Relaxed structures from a DFT study of an adatom of Ti on free-standing monolayer 2H-WS2

They can include metastable forms and reference structures, such as a clean host or a free molecule. Learned potentials proposed many of the starting structures, and made any amorphous part.

A slab (S72TiW36, charge +2, net moment 2 μB), relaxed in r2SCAN+rVV10:
109
Lattice="19.0199 0 0 -9.5099 16.4717 0 0 0 19" pbc="T T F"
S 0.001 1.835 7.206
S 3.173 1.831 7.184
S 6.34 1.833 7.168
S 9.511 1.833 7.159
S 12.682 1.834 7.168
S 15.849 1.832 7.184
S -1.589 4.57 7.179
S 1.589 4.57 7.179
S 4.757 4.573 7.168
S 7.926 4.575 7.159
S 11.095 4.576 7.159
S 14.263 4.574 7.168
S -3.172 7.318 7.161
S 0 7.314 7.164
S 3.172 7.318 7.161
S 6.342 7.318 7.159
S 9.51 7.319 7.159
S 12.677 7.319 7.159
S -4.758 10.065 7.161
S -1.586 10.065 7.157
S 1.587 10.065 7.157
S 4.758 10.065 7.161
S 7.928 10.064 7.168
S 11.092 10.064 7.168
S -6.345 12.81 7.179
S -3.175 12.814 7.164
S 0.001 12.813 7.157
S 3.176 12.815 7.164
S 6.347 12.81 7.178
S 9.511 12.806 7.183
S -7.92 15.553 7.206
S -4.757 15.562 7.179
S -1.585 15.56 7.161
S 1.588 15.56 7.161
S 4.759 15.563 7.179
S 7.922 15.553 7.206
W 6.349 0.003 8.733
W 9.511 0.003 8.724
W 12.674 0.004 8.733
W 4.764 2.749 8.742
W 7.929 2.748 8.726
W 11.093 2.749 8.726
W 14.257 2.751 8.742
W 0 5.491 8.738
W 3.177 5.495 8.734
W 6.345 5.491 8.726
W 9.51 5.489 8.723
W 12.675 5.492 8.726
W 15.843 5.496 8.733
W -1.586 8.236 8.723
W 1.587 8.236 8.723
W 4.757 8.234 8.724
W 7.926 8.23 8.726
W 11.093 8.23 8.726
W 14.262 8.234 8.724
W -3.17 10.98 8.723
W 0.001 10.981 8.719
W 3.171 10.98 8.723
W 6.339 10.972 8.733
W 9.51 10.969 8.742
W 12.681 10.972 8.733
W -4.754 13.726 8.737
W -1.583 13.727 8.723
W 1.585 13.728 8.723
W 4.756 13.726 8.738
W 0.001 -0.001 8.754
W 3.189 0.013 8.758
W 15.833 0.014 8.758
W 1.607 2.754 8.758
W 17.415 2.754 8.758
W 7.929 13.702 8.757
W 11.093 13.702 8.757
S 3.195 1.843 10.32
S 6.356 1.833 10.298
S 9.511 1.831 10.289
S 12.666 1.834 10.298
S 15.827 1.844 10.32
S 0.001 1.871 10.313
S -1.595 4.6 10.305
S 1.596 4.6 10.305
S 4.766 4.586 10.297
S 7.929 4.577 10.29
S 11.091 4.578 10.29
S 14.254 4.587 10.298
S -3.173 7.329 10.29
S 0 7.329 10.291
S 3.173 7.329 10.29
S 6.341 7.319 10.289
S 9.51 7.315 10.29
S 12.678 7.32 10.289
S 7.92 10.05 10.297
S 11.099 10.05 10.297
S -4.749 10.06 10.29
S -1.583 10.067 10.285
S 1.584 10.067 10.285
S 4.749 10.06 10.29
S -6.323 12.789 10.305
S -3.162 12.807 10.29
S 0.001 12.809 10.285
S 3.164 12.808 10.29
S 6.324 12.789 10.305
S 9.511 12.783 10.319
S -7.889 15.535 10.311
S 7.89 15.534 10.311
S -4.727 15.552 10.305
S -1.575 15.555 10.29
S 1.578 15.555 10.29
S 4.73 15.553 10.305
Ti 0 -0.001 11.843

A slab (S72TiW36, net moment 4 μB), relaxed in r2SCAN+rVV10:
109
Lattice="19.0199 0 0 -9.5099 16.4717 0 0 0 19" pbc="T T F"
S 0 1.822 7.181
S 3.174 1.832 7.17
S 6.343 1.833 7.167
S 9.512 1.832 7.171
S 12.681 1.827 7.18
S 15.85 1.814 7.191
S -1.587 4.566 7.176
S 1.584 4.574 7.169
S 4.758 4.578 7.169
S 7.927 4.578 7.172
S 11.095 4.576 7.174
S 14.264 4.572 7.176
S -3.173 7.318 7.172
S -0.002 7.318 7.169
S 3.17 7.321 7.17
S 6.344 7.324 7.179
S 9.506 7.325 7.182
S 12.676 7.322 7.176
S -4.762 10.067 7.174
S -1.587 10.065 7.168
S 1.586 10.067 7.172
S 4.76 10.069 7.185
S 7.925 10.067 7.191
S 11.082 10.073 7.191
S -6.343 12.813 7.177
S -3.171 12.811 7.168
S 0 12.811 7.169
S 3.172 12.813 7.181
S 6.346 12.816 7.214
S 9.494 12.823 7.22
S 7.926 15.531 7.221
S -7.917 15.562 7.172
S -4.752 15.56 7.169
S -1.582 15.558 7.167
S 1.589 15.56 7.175
S 4.755 15.557 7.187
W 3.177 0.005 8.737
W 6.345 0.003 8.73
W 9.508 0.001 8.734
W 12.677 -0.001 8.747
W 1.589 2.747 8.735
W 4.759 2.748 8.731
W 7.926 2.746 8.733
W 11.093 2.746 8.737
W 14.263 2.746 8.743
W 17.436 2.74 8.746
W -3.17 5.489 8.737
W -0.001 5.489 8.733
W 3.17 5.489 8.732
W 6.341 5.489 8.736
W 9.51 5.489 8.739
W 12.679 5.49 8.738
W -4.755 8.236 8.736
W -1.587 8.234 8.732
W 1.582 8.234 8.732
W 4.751 8.23 8.739
W 11.095 8.233 8.744
W -6.341 10.984 8.745
W -3.171 10.981 8.732
W -0.003 10.979 8.731
W 3.166 10.98 8.743
W -4.75 13.728 8.733
W -1.586 13.727 8.73
W 1.578 13.727 8.736
W -7.907 13.75 8.741
W -9.48 16.466 8.743
W 7.923 8.235 8.75
W 6.34 10.97 8.761
W 9.496 10.976 8.766
W 4.74 13.734 8.757
W 7.908 13.709 8.796
W 6.322 16.459 8.762
S 0.011 1.836 10.303
S 3.178 1.836 10.297
S 6.342 1.831 10.294
S 9.507 1.83 10.297
S 12.674 1.834 10.305
S 15.845 1.837 10.31
S -1.584 4.577 10.3
S 1.586 4.577 10.296
S 4.755 4.575 10.296
S 7.924 4.573 10.299
S 11.095 4.575 10.301
S 14.264 4.578 10.302
S -3.169 7.321 10.297
S -0.002 7.32 10.295
S 3.164 7.316 10.297
S 6.335 7.313 10.305
S 9.511 7.314 10.307
S 12.683 7.319 10.302
S 4.738 10.05 10.31
S -4.751 10.066 10.299
S -1.587 10.065 10.294
S 1.577 10.062 10.297
S 7.92 10.053 10.334
S 11.102 10.058 10.311
S -6.324 12.816 10.304
S -3.167 12.812 10.294
S -0.007 12.81 10.294
S 3.145 12.807 10.309
S -7.902 15.567 10.318
S -4.745 15.561 10.296
S -1.585 15.557 10.294
S 1.576 15.557 10.302
S 4.739 15.557 10.33
S 6.246 12.766 10.391
S 9.567 12.802 10.373
S 7.937 15.592 10.356
Ti 7.876 13.678 11.833

A slab (S72TiW36, net moment 2 μB), relaxed in r2SCAN+rVV10:
109
Lattice="19.0199 0 0 -9.5099 16.4717 0 0 0 19" pbc="T T F"
S -0.002 1.82 7.184
S 3.171 1.827 7.173
S 6.339 1.829 7.164
S 9.508 1.829 7.163
S 12.676 1.827 7.172
S 15.848 1.82 7.184
S -1.586 4.57 7.167
S 1.583 4.573 7.165
S 4.755 4.573 7.163
S 7.923 4.573 7.163
S 11.092 4.573 7.162
S 14.263 4.573 7.165
S -3.172 7.319 7.162
S -0.001 7.319 7.162
S 3.169 7.32 7.165
S 6.341 7.318 7.173
S 9.506 7.317 7.173
S 12.678 7.319 7.165
S -4.76 10.066 7.167
S -1.586 10.065 7.162
S 1.587 10.067 7.167
S 4.761 10.069 7.184
S 7.924 10.056 7.176
S 11.086 10.068 7.184
S -6.349 12.814 7.184
S -3.172 12.81 7.165
S -0.001 12.81 7.165
S 3.176 12.814 7.184
S 6.357 12.82 7.232
S 9.49 12.82 7.232
S 7.923 15.534 7.232
S -7.92 15.558 7.177
S -4.757 15.558 7.173
S -1.587 15.556 7.163
S 1.583 15.558 7.173
S 4.746 15.559 7.176
W 3.17 -0.001 8.741
W 6.345 0.001 8.728
W 9.501 0.002 8.728
W 12.676 0 8.741
W -1.587 2.749 8.74
W 1.587 2.75 8.732
W 4.759 2.748 8.728
W 7.923 2.744 8.726
W 11.087 2.748 8.728
W 14.259 2.75 8.732
W -3.17 5.491 8.726
W -0.003 5.491 8.726
W 3.172 5.487 8.725
W 6.338 5.481 8.728
W 9.509 5.481 8.728
W 12.675 5.487 8.725
W -4.754 8.235 8.726
W -1.586 8.234 8.723
W 1.581 8.235 8.726
W 4.75 8.228 8.732
W 7.924 8.232 8.741
W 11.097 8.227 8.732
W -6.336 10.976 8.74
W -3.171 10.977 8.726
W -0.002 10.977 8.726
W 3.164 10.977 8.74
W -4.749 13.725 8.732
W -1.586 13.728 8.725
W 1.576 13.725 8.732
W 6.358 10.949 8.755
W 9.489 10.948 8.755
W 7.923 13.725 8.819
W -7.91 13.757 8.756
W 4.737 13.757 8.755
W -9.475 16.469 8.756
W 6.301 16.469 8.755
S 0.009 1.848 10.3
S 3.177 1.839 10.294
S 6.341 1.83 10.289
S 9.505 1.83 10.289
S 12.669 1.839 10.293
S 15.838 1.848 10.3
S -1.587 4.584 10.292
S 1.585 4.581 10.289
S 4.753 4.574 10.29
S 7.923 4.57 10.289
S 11.093 4.574 10.29
S 14.262 4.581 10.289
S -3.17 7.32 10.287
S -0.003 7.32 10.287
S 3.163 7.315 10.289
S 6.334 7.306 10.293
S 9.513 7.306 10.294
S 12.684 7.315 10.289
S 4.742 10.046 10.3
S 7.923 10.037 10.328
S 11.105 10.045 10.3
S -4.748 10.059 10.292
S -1.586 10.063 10.287
S 1.575 10.06 10.292
S -6.319 12.809 10.3
S -3.165 12.807 10.289
S -0.008 12.807 10.289
S 3.147 12.809 10.3
S 6.271 12.77 10.345
S 9.576 12.77 10.344
S -7.903 15.568 10.328
S -4.743 15.557 10.294
S -1.587 15.555 10.29
S 1.57 15.558 10.293
S 4.729 15.569 10.328
S 7.923 15.634 10.344
Ti 7.925 13.727 11.838

A slab (S72TiW36, net moment 4 μB), relaxed in r2SCAN+rVV10:
109
Lattice="19.0199 0 0 -9.5099 16.4717 0 0 0 19" pbc="T T F"
S 0.006 1.833 6.97
S 3.172 1.836 6.991
S 6.342 1.831 6.994
S 9.51 1.831 6.994
S 12.68 1.837 6.991
S 15.847 1.832 6.971
S -1.584 4.587 6.977
S 1.592 4.574 6.991
S 4.758 4.576 6.996
S 7.926 4.576 6.995
S 11.094 4.577 6.995
S 14.26 4.574 6.99
S -3.17 7.321 6.993
S 0.002 7.321 6.993
S 3.172 7.321 6.994
S 6.342 7.32 6.995
S 9.51 7.32 6.995
S 12.68 7.321 6.994
S -4.754 10.066 6.994
S -1.584 10.067 6.993
S 1.587 10.066 6.994
S 4.756 10.065 6.994
S 7.926 10.064 6.995
S 11.096 10.065 6.994
S -6.34 12.81 6.993
S -3.169 12.811 6.993
S 0.001 12.812 6.994
S 3.172 12.811 6.993
S 6.347 12.807 6.991
S 9.506 12.807 6.991
S -7.914 15.551 6.977
S -4.754 15.558 6.993
S -1.584 15.557 6.994
S 1.586 15.558 6.993
S 4.747 15.552 6.979
S 7.926 15.552 6.971
W -1.584 2.755 8.526
W -9.501 16.467 8.527
W 6.334 16.468 8.528
W 3.168 0.002 8.552
W 6.341 0.001 8.557
W 9.511 0.001 8.557
W 12.684 0.004 8.552
W 1.584 2.745 8.551
W 4.758 2.746 8.557
W 7.926 2.746 8.558
W 11.094 2.746 8.557
W 14.268 2.745 8.551
W 0.001 5.486 8.552
W 3.172 5.492 8.557
W 6.342 5.491 8.559
W 9.51 5.491 8.559
W 12.679 5.492 8.556
W 15.85 5.487 8.551
W -4.755 8.236 8.556
W -1.584 8.236 8.555
W 1.587 8.236 8.557
W 4.757 8.236 8.558
W 7.926 8.235 8.559
W 11.095 8.236 8.558
W -6.339 10.981 8.556
W -3.169 10.981 8.556
W 0.001 10.981 8.557
W 3.172 10.981 8.557
W 6.341 10.979 8.557
W 9.512 10.979 8.557
W -4.754 13.727 8.555
W -1.584 13.727 8.557
W 1.587 13.727 8.556
W 4.761 13.728 8.552
W 7.927 13.729 8.551
W 11.092 13.727 8.552
S -0.032 1.811 10.112
S 3.17 1.832 10.119
S 6.341 1.83 10.121
S 9.511 1.83 10.121
S 12.683 1.833 10.119
S 15.885 1.812 10.113
S -1.584 4.571 10.116
S 1.586 4.574 10.119
S 4.756 4.576 10.12
S 7.926 4.576 10.122
S 11.096 4.576 10.12
S 14.265 4.574 10.118
S -3.169 7.317 10.116
S 0 7.317 10.116
S 3.171 7.321 10.121
S 6.341 7.321 10.122
S 9.511 7.321 10.122
S 12.681 7.321 10.121
S -4.754 10.066 10.119
S -1.584 10.066 10.119
S 1.586 10.066 10.119
S 4.756 10.066 10.121
S 7.926 10.066 10.12
S 11.096 10.066 10.121
S -6.342 12.814 10.117
S -3.169 12.812 10.119
S 0.002 12.812 10.119
S 3.175 12.814 10.117
S 6.344 12.811 10.119
S 9.509 12.811 10.119
S -7.927 15.558 10.117
S -4.758 15.558 10.117
S -1.584 15.557 10.119
S 1.59 15.559 10.117
S 4.76 15.559 10.117
S 7.927 15.595 10.114
Ti 17.452 0.944 12.03

A slab (S72TiW36, charge +1, net moment 3 μB), relaxed in r2SCAN+rVV10:
109
Lattice="19.0199 0 0 -9.5099 16.4717 0 0 0 19" pbc="T T F"
S 3.173 1.831 7.15
S 6.339 1.832 7.137
S 9.511 1.831 7.13
S 12.683 1.832 7.136
S 15.849 1.832 7.148
S -1.585 4.568 7.148
S 1.586 4.566 7.148
S 4.756 4.572 7.138
S 7.925 4.575 7.13
S 11.095 4.575 7.129
S 14.264 4.573 7.137
S -3.171 7.319 7.131
S 0 7.314 7.135
S 3.17 7.317 7.132
S 6.341 7.319 7.13
S 9.509 7.319 7.13
S 12.678 7.32 7.13
S -4.758 10.066 7.132
S -1.586 10.066 7.129
S 1.586 10.065 7.129
S 4.757 10.065 7.131
S 7.927 10.065 7.137
S 11.091 10.065 7.137
S -6.347 12.814 7.147
S -3.175 12.815 7.135
S 0 12.813 7.129
S 3.176 12.814 7.134
S 6.347 12.814 7.147
S 9.511 12.807 7.149
S -4.761 15.561 7.148
S -1.586 15.558 7.131
S 1.587 15.558 7.13
S 4.763 15.561 7.146
S 0.001 1.813 7.187
S -7.939 15.564 7.187
S 7.941 15.564 7.185
W 3.183 0.017 8.723
W 6.346 0.002 8.701
W 9.511 0.001 8.693
W 12.676 0.002 8.7
W 15.839 0.017 8.722
W 1.607 2.746 8.724
W 4.762 2.748 8.71
W 7.928 2.747 8.695
W 11.094 2.747 8.695
W 14.26 2.749 8.708
W 17.415 2.748 8.723
W 0 5.49 8.708
W 3.175 5.493 8.702
W 6.343 5.491 8.696
W 9.51 5.489 8.693
W 12.677 5.491 8.695
W 15.845 5.494 8.701
W -1.586 8.236 8.694
W 1.586 8.236 8.694
W 4.756 8.234 8.694
W 7.925 8.231 8.696
W 11.094 8.231 8.696
W 14.263 8.235 8.693
W -3.17 10.981 8.694
W 0 10.981 8.691
W 3.17 10.98 8.693
W 6.339 10.974 8.7
W 9.509 10.972 8.709
W 12.68 10.974 8.701
W -4.756 13.726 8.707
W -1.584 13.727 8.694
W 1.585 13.727 8.693
W 4.756 13.727 8.706
W 7.934 13.706 8.722
W 11.087 13.706 8.723
W 0 -0.001 8.764
S 3.19 1.84 10.29
S 6.353 1.833 10.265
S 9.511 1.83 10.258
S 12.67 1.833 10.264
S 15.832 1.841 10.288
S 0 1.888 10.308
S -1.595 4.594 10.272
S 1.594 4.593 10.273
S 4.763 4.583 10.265
S 7.928 4.576 10.258
S 11.092 4.576 10.258
S 14.257 4.584 10.264
S -3.172 7.327 10.259
S 0 7.327 10.26
S 3.172 7.326 10.259
S 6.34 7.319 10.258
S 9.51 7.316 10.258
S 12.679 7.32 10.258
S -4.751 10.061 10.259
S -1.584 10.067 10.256
S 1.584 10.067 10.255
S 4.751 10.061 10.259
S 7.921 10.053 10.265
S 11.098 10.053 10.265
S -6.328 12.793 10.272
S -3.164 12.808 10.26
S 0.001 12.81 10.255
S 3.165 12.808 10.259
S 6.329 12.793 10.271
S 9.51 12.789 10.289
S -7.873 15.525 10.309
S 7.876 15.527 10.303
S -4.733 15.555 10.272
S -1.578 15.556 10.259
S 1.58 15.556 10.258
S 4.736 15.556 10.271
Ti 9.505 16.468 11.871

A slab (S72TiW36, charge +1, net moment 1 μB), relaxed in r2SCAN+rVV10:
109
Lattice="19.0199 0 0 -9.5099 16.4717 0 0 0 19" pbc="T T F"
S 0 1.826 7.218
S 3.176 1.831 7.194
S 6.338 1.834 7.184
S 9.508 1.832 7.175
S 12.678 1.833 7.178
S 15.847 1.833 7.184
S -1.586 4.574 7.189
S 1.589 4.564 7.197
S 4.755 4.574 7.187
S 7.924 4.577 7.178
S 11.092 4.578 7.175
S 14.262 4.575 7.179
S -3.171 7.32 7.178
S 0.002 7.313 7.184
S 3.172 7.318 7.183
S 6.341 7.321 7.182
S 9.508 7.323 7.18
S 12.677 7.322 7.177
S -4.757 10.066 7.179
S -1.585 10.064 7.177
S 1.587 10.063 7.179
S 4.758 10.065 7.183
S 7.927 10.068 7.19
S 11.09 10.068 7.189
S -6.345 12.812 7.193
S -3.174 12.812 7.181
S 0.001 12.81 7.175
S 3.175 12.811 7.182
S 6.349 12.812 7.197
S 9.513 12.809 7.201
S -7.928 15.558 7.225
S -4.757 15.56 7.189
S -1.586 15.557 7.176
S 1.583 15.556 7.175
S 4.752 15.556 7.186
S 7.924 15.556 7.216
W 6.346 0.001 8.746
W 9.509 0.001 8.738
W 12.672 0.003 8.742
W 7.928 2.748 8.742
W 11.091 2.748 8.739
W 14.259 2.748 8.748
W 6.343 5.491 8.746
W 9.509 5.491 8.741
W 12.676 5.492 8.74
W 15.844 5.494 8.745
W -1.585 8.235 8.742
W 1.586 8.234 8.745
W 4.756 8.234 8.747
W 7.926 8.234 8.748
W 11.094 8.233 8.745
W 14.263 8.235 8.741
W -6.338 10.976 8.75
W -3.169 10.979 8.741
W 0 10.98 8.74
W 3.17 10.979 8.744
W -1.583 13.726 8.739
W 1.584 13.726 8.74
W 3.19 0.012 8.765
W 15.828 0.016 8.756
W 1.608 2.735 8.764
W 4.761 2.749 8.757
W 17.411 2.751 8.76
W -0.001 5.487 8.754
W 3.174 5.493 8.751
W 6.338 10.975 8.753
W 9.509 10.976 8.761
W -4.754 13.726 8.753
W 4.754 13.727 8.752
W 7.937 13.712 8.768
W 11.098 13.708 8.774
W 9.505 16.469 8.774
S 3.192 1.836 10.335
S 6.353 1.832 10.311
S 9.511 1.83 10.303
S 12.669 1.833 10.306
S 15.831 1.838 10.324
S -0.023 1.857 10.34
S -1.597 4.591 10.315
S 1.592 4.582 10.316
S 4.762 4.583 10.315
S 7.929 4.576 10.307
S 11.092 4.576 10.303
S 14.256 4.581 10.307
S -3.172 7.325 10.305
S -0.001 7.324 10.309
S 3.171 7.325 10.312
S 6.341 7.32 10.31
S 9.511 7.317 10.308
S 12.68 7.319 10.305
S -4.749 10.061 10.307
S -1.584 10.065 10.304
S 1.583 10.066 10.306
S 4.75 10.062 10.312
S 7.92 10.056 10.317
S 11.099 10.055 10.315
S -6.322 12.792 10.322
S -3.163 12.808 10.306
S 0 12.81 10.302
S 3.164 12.809 10.307
S 6.331 12.8 10.318
S 9.513 12.794 10.338
S -4.731 15.554 10.318
S -1.578 15.555 10.304
S 1.578 15.556 10.303
S 4.732 15.558 10.313
S 7.879 15.559 10.331
S -7.848 15.516 10.387
Ti 9.5 16.457 11.825

A slab (S72TiW36, charge +2, net moment 2 μB), relaxed in HSE06:
109
Lattice="18.9535 0 0 -9.4768 16.4142 0 0 0 19" pbc="T T F"
S 9.477 1.826 7.147
S 7.898 4.56 7.147
S 11.056 4.56 7.147
S 3.161 7.293 7.15
S 6.32 7.294 7.148
S 9.477 7.295 7.147
S 12.634 7.294 7.148
S -1.581 10.03 7.146
S 1.581 10.03 7.146
S 4.741 10.03 7.15
S 0 12.768 7.146
S -1.58 15.505 7.15
S 1.581 15.505 7.15
S 0 1.827 7.201
S 3.161 1.825 7.175
S 6.317 1.826 7.157
S 12.637 1.826 7.157
S 15.793 1.825 7.175
S -1.583 4.553 7.17
S 1.583 4.553 7.17
S 4.74 4.557 7.157
S 14.214 4.557 7.157
S -3.161 7.293 7.15
S 0 7.288 7.154
S -4.741 10.03 7.15
S 7.9 10.031 7.157
S 11.053 10.031 7.157
S -6.325 12.766 7.169
S -3.165 12.77 7.153
S 3.165 12.77 7.153
S 6.325 12.766 7.169
S 9.477 12.764 7.175
S -7.895 15.501 7.201
S -4.742 15.508 7.169
S 4.742 15.508 7.17
S 7.895 15.501 7.201
W 0 0 8.748
W 3.178 0.014 8.745
W 6.326 0.003 8.718
W 9.477 0.002 8.708
W 12.628 0.003 8.718
W 15.776 0.014 8.745
W 1.601 2.745 8.745
W 4.747 2.74 8.727
W 7.901 2.739 8.71
W 11.053 2.739 8.71
W 14.207 2.741 8.727
W 17.353 2.745 8.745
W 0 5.472 8.724
W 3.165 5.476 8.718
W 6.322 5.473 8.71
W 9.477 5.471 8.706
W 12.631 5.473 8.71
W 15.788 5.476 8.718
W -1.581 8.207 8.708
W 1.581 8.207 8.708
W 4.741 8.206 8.708
W 7.898 8.202 8.71
W 11.055 8.203 8.71
W 14.213 8.206 8.708
W -3.159 10.941 8.708
W 0 10.943 8.704
W 3.159 10.941 8.708
W 6.317 10.935 8.718
W 9.477 10.933 8.727
W 12.637 10.935 8.718
W -4.738 13.678 8.723
W -1.578 13.679 8.708
W 1.579 13.679 8.708
W 4.738 13.678 8.723
W 7.9 13.655 8.745
W 11.054 13.655 8.745
S 3.185 1.839 10.302
S 6.334 1.827 10.277
S 9.477 1.825 10.268
S 12.619 1.827 10.277
S 15.769 1.839 10.302
S 0 1.868 10.297
S -1.591 4.586 10.287
S 1.591 4.586 10.287
S 4.75 4.572 10.277
S 7.902 4.562 10.268
S 11.052 4.562 10.268
S 14.204 4.572 10.277
S -3.162 7.304 10.27
S 0 7.305 10.271
S 3.162 7.304 10.27
S 6.319 7.294 10.268
S 9.477 7.29 10.268
S 12.635 7.294 10.268
S -4.732 10.024 10.27
S -1.577 10.032 10.265
S 1.578 10.032 10.264
S 4.732 10.024 10.27
S 7.892 10.015 10.277
S 11.061 10.015 10.277
S -6.3 12.744 10.287
S 6.3 12.744 10.286
S 9.477 12.737 10.302
S -3.15 12.762 10.271
S 0 12.764 10.265
S 3.15 12.762 10.271
S -7.859 15.48 10.297
S -4.709 15.498 10.287
S -1.57 15.5 10.27
S 1.571 15.5 10.27
S 4.71 15.498 10.286
S 7.858 15.479 10.297
Ti 0 0.001 11.854

A slab (S72TiW36, charge +1, net moment 3 μB), relaxed in HSE06:
109
Lattice="18.9535 0 0 -9.4768 16.4142 0 0 0 19" pbc="T T F"
S 0.001 1.813 7.144
S 3.163 1.825 7.117
S 6.318 1.825 7.109
S 9.477 1.825 7.103
S 12.637 1.826 7.109
S 15.792 1.825 7.116
S -1.581 4.555 7.115
S 1.581 4.554 7.116
S 4.74 4.557 7.109
S 7.898 4.559 7.103
S 11.056 4.559 7.103
S 14.214 4.558 7.108
S -3.16 7.294 7.104
S 0 7.29 7.107
S 3.159 7.293 7.105
S 6.319 7.294 7.103
S 9.476 7.294 7.103
S 12.634 7.294 7.103
S -4.74 10.031 7.104
S -1.58 10.031 7.103
S 1.58 10.03 7.103
S 4.739 10.03 7.104
S 7.899 10.029 7.109
S 11.053 10.03 7.109
S -6.322 12.767 7.116
S -3.163 12.769 7.108
S 0 12.767 7.103
S 3.163 12.769 7.107
S 6.322 12.767 7.116
S 9.477 12.762 7.116
S -7.906 15.507 7.144
S -4.742 15.505 7.116
S -1.58 15.503 7.105
S 1.58 15.503 7.104
S 4.742 15.505 7.116
S 7.906 15.506 7.143
W 0 -0.001 8.705
W 3.17 0.014 8.684
W 6.323 0.002 8.668
W 9.477 0.001 8.662
W 12.631 0.002 8.667
W 15.784 0.013 8.683
W 1.598 2.737 8.683
W 4.744 2.738 8.674
W 7.9 2.737 8.664
W 11.054 2.737 8.664
W 14.21 2.739 8.674
W 17.357 2.738 8.682
W 0 5.47 8.672
W 3.163 5.474 8.668
W 6.321 5.472 8.664
W 9.477 5.471 8.662
W 12.633 5.472 8.663
W 15.79 5.474 8.667
W -1.58 8.207 8.662
W 1.58 8.207 8.663
W 4.739 8.206 8.662
W 7.897 8.203 8.664
W 11.055 8.204 8.664
W 14.214 8.206 8.662
W -3.159 10.942 8.663
W 0 10.943 8.661
W 3.159 10.942 8.663
W 6.317 10.937 8.667
W 9.476 10.936 8.674
W 12.636 10.937 8.667
W -4.74 13.678 8.673
W -1.579 13.679 8.663
W 1.579 13.679 8.663
W 4.739 13.679 8.672
W 7.904 13.661 8.683
W 11.05 13.661 8.683
S 3.174 1.832 10.245
S 6.328 1.826 10.227
S 9.477 1.824 10.222
S 12.627 1.826 10.226
S 15.78 1.832 10.244
S -1.588 4.574 10.231
S 1.588 4.574 10.232
S 4.745 4.566 10.227
S 7.9 4.56 10.222
S 11.054 4.561 10.222
S 14.208 4.567 10.226
S -3.161 7.3 10.222
S 0 7.3 10.223
S 3.16 7.299 10.222
S 6.318 7.294 10.222
S 9.476 7.291 10.222
S 12.635 7.295 10.222
S -4.735 10.027 10.222
S -1.579 10.031 10.22
S 1.578 10.031 10.22
S 4.735 10.027 10.222
S 7.894 10.02 10.227
S 11.058 10.021 10.227
S 9.477 12.749 10.244
S -6.309 12.751 10.232
S -3.155 12.764 10.223
S 0 12.765 10.22
S 3.155 12.764 10.223
S 6.309 12.752 10.231
S -4.721 15.502 10.232
S -1.574 15.501 10.222
S 1.575 15.501 10.222
S 4.722 15.502 10.231
S 0 1.867 10.252
S -7.859 15.479 10.253
S 7.86 15.48 10.251
Ti 18.95 0 11.897

A slab (S72TiW36, net moment 4 μB), relaxed in HSE06:
109
Lattice="18.9535 0 0 -9.4768 16.4142 0 0 0 19" pbc="T T F"
S 0 1.811 7.173
S 3.162 1.826 7.159
S 6.321 1.828 7.155
S 9.479 1.828 7.158
S 12.637 1.822 7.168
S 15.795 1.804 7.184
S -1.581 4.548 7.166
S 1.579 4.557 7.159
S 4.741 4.564 7.158
S 7.899 4.565 7.161
S 11.056 4.563 7.163
S 14.215 4.555 7.166
S -3.162 7.291 7.161
S -0.001 7.291 7.158
S 3.161 7.296 7.16
S 6.323 7.302 7.171
S 9.473 7.302 7.173
S 12.632 7.297 7.166
S -4.745 10.032 7.163
S -1.581 10.028 7.155
S 1.583 10.031 7.16
S 4.747 10.037 7.179
S 7.897 10.037 7.189
S 11.041 10.04 7.184
S -6.321 12.77 7.166
S -3.159 12.766 7.154
S 0 12.766 7.155
S 3.163 12.769 7.17
S 6.325 12.773 7.21
S 9.46 12.779 7.212
S -7.889 15.51 7.163
S -4.735 15.506 7.156
S -1.577 15.504 7.153
S 1.583 15.506 7.163
S 4.738 15.505 7.178
S 7.897 15.471 7.218
W 3.169 0.005 8.721
W 6.323 0.004 8.712
W 9.474 0.003 8.715
W 12.63 0.002 8.731
W 1.584 2.737 8.72
W 4.743 2.74 8.715
W 7.898 2.738 8.716
W 11.054 2.739 8.721
W 14.213 2.736 8.729
W 17.375 2.729 8.733
W -3.159 5.469 8.722
W -0.001 5.469 8.718
W 3.159 5.47 8.717
W 6.318 5.472 8.721
W 9.477 5.472 8.724
W 12.636 5.471 8.723
W -4.738 8.207 8.72
W -1.581 8.205 8.715
W 1.577 8.205 8.717
W 4.735 8.203 8.726
W 7.896 8.208 8.739
W 11.057 8.205 8.731
W -6.317 10.946 8.73
W -3.159 10.942 8.714
W -0.002 10.941 8.714
W 3.155 10.942 8.729
W -7.878 13.706 8.726
W -4.732 13.681 8.716
W -1.58 13.68 8.711
W 1.572 13.679 8.719
W 4.72 13.691 8.741
W -9.445 16.406 8.733
W 6.317 10.935 8.756
W 9.465 10.94 8.758
W 7.883 13.655 8.792
W 6.298 16.4 8.751
S 0.012 1.828 10.286
S 3.169 1.83 10.276
S 6.321 1.825 10.272
S 9.473 1.825 10.275
S 12.628 1.829 10.285
S 15.789 1.83 10.292
S -1.578 4.561 10.281
S 1.581 4.561 10.277
S 4.738 4.559 10.276
S 7.897 4.558 10.278
S 11.056 4.56 10.281
S 14.215 4.562 10.283
S -3.157 7.295 10.277
S -0.002 7.294 10.274
S 3.152 7.29 10.278
S 6.313 7.288 10.287
S 9.479 7.289 10.289
S 12.641 7.293 10.283
S -4.732 10.031 10.278
S -1.581 10.03 10.272
S 1.57 10.027 10.277
S 4.718 10.014 10.294
S 7.894 10.018 10.32
S 11.069 10.022 10.294
S -6.3 12.773 10.282
S -3.155 12.767 10.272
S -0.008 12.765 10.272
S 3.132 12.764 10.288
S -7.868 15.514 10.3
S -4.726 15.507 10.274
S -1.58 15.503 10.271
S 1.567 15.504 10.28
S 4.714 15.507 10.311
S 7.91 15.535 10.347
S 6.219 12.724 10.377
S 9.542 12.758 10.352
Ti 7.861 13.605 11.847
